Relaxed structures: LiRaFeF6

One point defect at a time was put into LiRaFeF6: F vacancy; Ra interstitial; Cu interstitial. The perfect cell has 27 atoms. Its lattice was held, and the atoms relaxed.

LiRaFeF6 (P312), spin-polarized, relaxed in r2SCAN:
{"group": "P312", "cell": {"a": 5.288, "c": 5.694}, "sites": [["F", "6l", 0.3458, 0.0641, 0.1981], ["Fe", "1e", "2/3", "1/3", 0], ["Li", "1a", 0, 0, 0], ["Ra", "1d", "1/3", "2/3", 0.5]]}

A neutral F vacancy in LiRaFeF6 (P312), 27-atom cell, spin-polarized, relaxed in r2SCAN:
26
Lattice="-2.6441 -4.5797 5.6942 5.2881 0 5.6942 -2.6441 4.5797 5.6942" pbc="T T T"
F 0.27 -1.412 4.307
F -2.065 2.921 4.497
F 1.077 1.355 4.557
F -2.086 0.146 4.658
Li 0.017 0.013 5.67
F 1.904 0.01 6.607
F -0.47 -1.593 6.843
F -1.021 1.213 6.776
F -2.844 3.185 6.951
Ra 2.748 -1.83 8.529
Ra -2.611 -1.409 8.506
Ra -0.091 3.075 8.52
F 1.062 -4.187 10.05
F -1.441 0.427 10.113
F 0.664 -1.504 10.328
F -4.075 0.992 10.388
F 0.806 1.79 10.702
Li 2.518 4.514 11.191
Fe 0.067 -3.071 11.348
Fe -2.471 1.662 11.26
Li -0.038 -0.021 11.45
Fe 2.6 1.581 11.461
F 1.736 -3.234 12.372
F -0.586 -1.731 12.582
F -1.482 0.855 12.722
F 1.501 0.55 12.785

A neutral F vacancy in LiRaFeF6 (P312), 27-atom cell, spin-polarized, relaxed in PBEsol:
26
Lattice="-2.65 -4.5899 5.6361 5.3 0 5.6361 -2.65 4.5899 5.6361" pbc="T T T"
F 0.518 -1.442 4.325
F -1.939 0.15 4.591
F 1.029 1.447 4.57
Li -0.013 0.033 5.614
Fe -2.672 1.562 5.694
F -0.597 -1.617 6.718
F 1.824 0.113 6.673
F -1.04 1.229 6.76
F -2.934 3.17 6.858
Ra 2.751 -1.776 8.41
Ra -2.687 -1.435 8.387
Ra 0.063 3.013 8.393
F 0.987 -4.272 9.98
F -1.53 0.33 10.054
F 3.188 2.951 10.056
F 0.727 -1.543 10.178
F -4.133 1.076 10.314
F 0.859 1.611 10.452
Fe -2.498 1.662 11.124
Li 2.475 4.521 11.093
Fe 0.046 -3.067 11.241
Li 0.004 -0.044 11.268
F 1.713 -3.277 12.28
F -0.47 -1.63 12.47
F -1.495 0.96 12.598
F 1.503 0.578 12.672

A neutral Ra interstitial in LiRaFeF6 (P312), 27-atom cell, spin-polarized, relaxed in PBEsol:
{"group": "R32", "cell": {"a": 9.18, "c": 16.908}, "sites": [["F", "18f", 0.0123, 0.8364, 0.424], ["F", "18f", 0.0601, 0.8417, 0.7488], ["F", "18f", 0.0913, 0.2069, 0.1193], ["Fe", "9e", 0, 0.666, 0.5], ["Li", "3b", 0, 0, 0.5], ["Li", "6c", 0, 0, 0.1896], ["Ra", "3a", 0, 0, 0], ["Ra", "9d", 0, 0.4051, 0]]}

A neutral Cu interstitial in LiRaFeF6 (P312), 27-atom cell, spin-polarized, relaxed in r2SCAN:
{"group": "R32", "cell": {"a": 9.159, "c": 17.083}, "sites": [["Cu", "3a", 0, 0, 0], ["F", "18f", 0.0624, 0.8581, 0.4329], ["F", "18f", 0.0639, 0.8667, 0.0915], ["F", "18f", 0.0743, 0.8699, 0.7685], ["Fe", "9e", 0, 0.6625, 0.5], ["Li", "3b", 0, 0, 0.5], ["Li", "6c", 0, 0, 0.1688], ["Ra", "9d", 0, 0.3538, 0]]}

A neutral Cu interstitial in LiRaFeF6 (P312), 27-atom cell, spin-polarized, relaxed in PBEsol:
{"group": "R32", "cell": {"a": 9.18, "c": 16.908}, "sites": [["Cu", "3a", 0, 0, 0], ["F", "18f", 0.0647, 0.8679, 0.0902], ["F", "18f", 0.0647, 0.8582, 0.4325], ["F", "18f", 0.0762, 0.8704, 0.7684], ["Fe", "9e", 0, 0.6621, 0.5], ["Li", "3b", 0, 0, 0.5], ["Li", "6c", 0, 0, 0.1683], ["Ra", "9d", 0, 0.3524, 0]]}
